Relaxed structures: Im-3m Li(110) on P-6m2 ZrTe(10-10)

19 cells of Li(110) on 11 of ZrTe(10-10), with [1-1-2] along [2-423]; the film is strained by +0.4% and −0.9% in the plane and +0.4% along its normal. The learned potential PET-MAD placed the film on the substrate, for up to three pairs of terminations. DFT then relaxed up to 6 Å on each side of the interface, with the rest of the substrate held and the rest of the film rigid, and the same atoms of each slab alone.

The interface (Li95Te44Zr44), relaxed in r2SCAN+rVV10:
183
Lattice="-7.5708 3.8735 0 -11.3561 -15.4939 0 0 0 35.84" pbc="T T F"
Zr -17.046 -11.619 6.704
Zr -13.261 -11.619 6.704
Zr -9.476 -11.619 6.704
Zr -13.261 -7.746 6.704
Zr -9.476 -7.746 6.704
Zr -5.69 -7.746 6.704
Zr -9.476 -3.872 6.704
Zr -5.69 -3.872 6.704
Zr -9.476 0.001 6.704
Zr -5.69 0.001 6.704
Zr -1.905 0.001 6.704
Te -11.366 -13.557 7.455
Te -15.152 -9.684 7.455
Te -11.366 -9.684 7.455
Te -7.581 -9.684 7.455
Te -11.366 -5.81 7.455
Te -7.581 -5.81 7.455
Te -11.366 -1.937 7.455
Te -7.581 -1.937 7.455
Te -3.796 -1.937 7.455
Te -7.581 1.937 7.455
Te -3.796 1.937 7.455
Zr -15.144 -11.622 9.664
Zr -11.359 -11.622 9.664
Zr -15.144 -7.748 9.664
Zr -11.359 -7.748 9.664
Zr -7.574 -7.748 9.664
Zr -11.359 -3.875 9.664
Zr -7.574 -3.875 9.664
Zr -3.788 -3.875 9.664
Zr -7.574 -0.001 9.664
Zr -3.788 -0.001 9.664
Zr -0.003 -0.001 9.664
Te -13.252 -13.558 10.779
Te -17.037 -9.685 10.779
Te -13.252 -9.685 10.779
Te -9.466 -9.685 10.779
Te -13.252 -5.811 10.779
Te -9.466 -5.811 10.779
Te -5.681 -5.811 10.779
Te -9.466 -1.938 10.779
Te -5.681 -1.938 10.779
Te -1.895 -1.938 10.779
Te -5.681 1.936 10.779
Zr -17.035 -11.623 12.967
Zr -13.252 -11.626 12.965
Zr -9.459 -11.623 12.966
Zr -13.254 -7.745 12.967
Zr -9.462 -7.743 12.97
Zr -5.682 -7.747 12.974
Zr -9.463 -3.879 12.973
Zr -5.677 -3.877 12.972
Zr -9.469 -0.005 12.967
Zr -5.68 -0.002 12.968
Zr -1.896 0.003 12.969
Te -11.356 -13.559 14.048
Te -15.141 -9.694 14.046
Te -11.355 -9.683 14.032
Te -3.787 -1.932 14.049
Te -7.574 1.932 14.041
Te -7.576 -9.68 14.057
Te -11.358 -5.809 14.059
Te -7.571 -5.811 14.078
Te -11.359 -1.946 14.059
Te -7.571 -1.945 14.052
Te -3.789 1.938 14.063
Zr -15.135 -11.617 16.226
Zr -11.37 -11.603 16.194
Zr -15.163 -7.76 16.193
Zr -11.338 -7.769 16.2
Zr -7.558 -7.762 16.239
Zr -11.364 -3.88 16.235
Zr -7.586 -3.863 16.24
Zr -3.8 -3.863 16.197
Zr -7.555 -0.003 16.198
Zr -3.763 0.003 16.226
Zr -0.011 -0.015 16.197
Te -13.215 -13.547 17.41
Te -17.076 -9.683 17.393
Te -13.258 -9.653 17.384
Te -9.467 -9.72 17.437
Te -13.241 -5.865 17.395
Te -9.47 -5.84 17.424
Te -5.675 -5.789 17.431
Te -1.872 -1.967 17.383
Te -9.488 -1.897 17.384
Te -5.668 -1.923 17.41
Te -5.682 1.934 17.427
Li -15.123 -13.355 19.329
Li -9.986 -11.746 19.338
Li -13.04 -11.638 19.299
Li -17.36 -11.536 19.34
Li -15.129 -9.525 19.328
Li -9.131 -7.874 19.336
Li -7.58 -5.762 19.344
Li -13.157 -3.907 19.336
Li -9.623 -3.857 19.311
Li -5.94 -3.734 19.341
Li -5.333 -0.076 19.338
Li -1.717 0.064 19.335
Li -11.532 -9.273 19.36
Li -14.959 -6.336 19.394
Li -11.434 -6.234 19.379
Li -3.534 -2.287 19.395
Li -7.773 -1.581 19.369
Li -11.278 -1.52 19.383
Li -7.663 1.498 19.386
Li -13.505 -8.005 21.724
Li -9.441 0.012 21.724
Li -10.444 -13.924 21.846
Li -13.451 -13.565 21.915
Li -15.009 -10.772 21.892
Li -7.537 -8.523 21.896
Li -6.089 -5.979 21.907
Li -9.233 -5.727 21.887
Li -7.772 -3.203 21.873
Li -3.54 -0.61 21.881
Li -5.242 2.193 21.895
Li -8.835 -11.29 21.971
Li -11.888 -10.96 21.974
Li -10.545 -8.313 21.985
Li -12.207 -5.262 21.998
Li -4.743 -3.356 21.989
Li -10.756 -2.728 21.977
Li -6.557 -0.473 21.98
Li -8.13 2.77 21.984
Li -11.213 -12.506 24.383
Li -14.201 -12.098 24.383
Li -17.19 -11.69 24.383
Li -9.818 -9.855 24.383
Li -12.806 -9.447 24.383
Li -15.795 -9.04 24.383
Li -8.423 -7.205 24.383
Li -11.412 -6.797 24.383
Li -14.4 -6.389 24.383
Li -4.04 -4.962 24.383
Li -7.029 -4.555 24.383
Li -10.017 -4.147 24.383
Li -13.006 -3.739 24.383
Li -2.646 -2.312 24.383
Li -5.634 -1.904 24.383
Li -8.623 -1.497 24.383
Li -1.251 0.338 24.383
Li -4.24 0.746 24.383
Li -7.228 1.154 24.383
Li -10.415 -14.032 26.806
Li -13.403 -13.624 26.806
Li -9.02 -11.382 26.806
Li -12.009 -10.974 26.806
Li -14.997 -10.566 26.806
Li -7.626 -8.731 26.806
Li -10.614 -8.324 26.806
Li -13.603 -7.916 26.806
Li -6.231 -6.081 26.806
Li -9.22 -5.673 26.806
Li -12.208 -5.266 26.806
Li -4.837 -3.431 26.806
Li -7.825 -3.023 26.806
Li -10.813 -2.615 26.806
Li -3.442 -0.781 26.806
Li -6.43 -0.373 26.806
Li -9.419 0.035 26.806
Li -5.036 2.277 26.806
Li -8.024 2.685 26.806
Li -11.21 -12.5 29.176
Li -14.198 -12.092 29.176
Li -17.187 -11.684 29.176
Li -9.815 -9.85 29.176
Li -12.804 -9.442 29.176
Li -15.792 -9.034 29.176
Li -8.421 -7.199 29.176
Li -11.409 -6.792 29.176
Li -14.398 -6.384 29.176
Li -4.037 -4.957 29.176
Li -7.026 -4.549 29.176
Li -10.014 -4.141 29.176
Li -13.003 -3.734 29.176
Li -2.643 -2.307 29.176
Li -5.631 -1.899 29.176
Li -8.62 -1.491 29.176
Li -1.248 0.344 29.176
Li -4.237 0.752 29.176
Li -7.225 1.159 29.176

The strained slab of Im-3m Li(110) alone (Li95), relaxed in r2SCAN+rVV10:
95
Lattice="-7.5708 3.8735 0 -11.3561 -15.4939 0 0 0 23.04" pbc="T T F"
Li -11.214 -12.513 6.729
Li -14.202 -12.105 6.729
Li -17.191 -11.697 6.729
Li -9.819 -9.863 6.729
Li -12.808 -9.455 6.729
Li -15.796 -9.047 6.729
Li -8.425 -7.212 6.729
Li -11.413 -6.805 6.729
Li -14.402 -6.397 6.729
Li -4.042 -4.97 6.729
Li -7.03 -4.562 6.729
Li -10.018 -4.154 6.729
Li -13.007 -3.747 6.729
Li -2.647 -2.32 6.729
Li -5.635 -1.912 6.729
Li -8.624 -1.504 6.729
Li -1.252 0.331 6.729
Li -4.241 0.739 6.729
Li -7.229 1.146 6.729
Li -10.417 -14.044 9.098
Li -13.406 -13.636 9.098
Li -9.023 -11.394 9.098
Li -12.011 -10.986 9.098
Li -15 -10.579 9.098
Li -7.628 -8.744 9.098
Li -10.616 -8.336 9.098
Li -13.605 -7.928 9.098
Li -6.234 -6.093 9.098
Li -9.222 -5.686 9.098
Li -12.21 -5.278 9.098
Li -4.839 -3.443 9.098
Li -7.827 -3.035 9.098
Li -10.816 -2.628 9.098
Li -3.444 -0.793 9.098
Li -6.433 -0.385 9.098
Li -9.421 0.023 9.098
Li -5.038 2.265 9.098
Li -8.027 2.673 9.098
Li -11.216 -12.519 11.517
Li -14.204 -12.111 11.517
Li -17.193 -11.704 11.517
Li -9.821 -9.869 11.517
Li -12.81 -9.461 11.517
Li -15.798 -9.053 11.517
Li -8.427 -7.219 11.517
Li -11.415 -6.811 11.517
Li -14.404 -6.403 11.517
Li -4.044 -4.976 11.517
Li -7.032 -4.568 11.517
Li -10.021 -4.16 11.517
Li -13.009 -3.753 11.517
Li -2.649 -2.326 11.517
Li -5.638 -1.918 11.517
Li -8.626 -1.51 11.517
Li -1.254 0.325 11.517
Li -4.243 0.732 11.517
Li -7.231 1.14 11.517
Li -10.418 -14.046 13.941
Li -13.407 -13.638 13.941
Li -9.024 -11.395 13.941
Li -12.012 -10.988 13.941
Li -15.001 -10.58 13.941
Li -7.629 -8.745 13.941
Li -10.617 -8.337 13.941
Li -13.606 -7.929 13.941
Li -6.234 -6.095 13.941
Li -9.223 -5.687 13.941
Li -12.211 -5.279 13.941
Li -4.84 -3.444 13.941
Li -7.828 -3.037 13.941
Li -10.817 -2.629 13.941
Li -3.445 -0.794 13.941
Li -6.434 -0.386 13.941
Li -9.422 0.021 13.941
Li -5.039 2.264 13.941
Li -8.027 2.672 13.941
Li -11.213 -12.513 16.311
Li -14.202 -12.106 16.311
Li -17.19 -11.698 16.311
Li -9.819 -9.863 16.311
Li -12.807 -9.455 16.311
Li -15.795 -9.048 16.311
Li -8.424 -7.213 16.311
Li -11.412 -6.805 16.311
Li -14.401 -6.397 16.311
Li -4.041 -4.97 16.311
Li -7.029 -4.563 16.311
Li -10.018 -4.155 16.311
Li -13.006 -3.747 16.311
Li -2.646 -2.32 16.311
Li -5.635 -1.912 16.311
Li -8.623 -1.505 16.311
Li -1.252 0.33 16.311
Li -4.24 0.738 16.311
Li -7.229 1.146 16.311
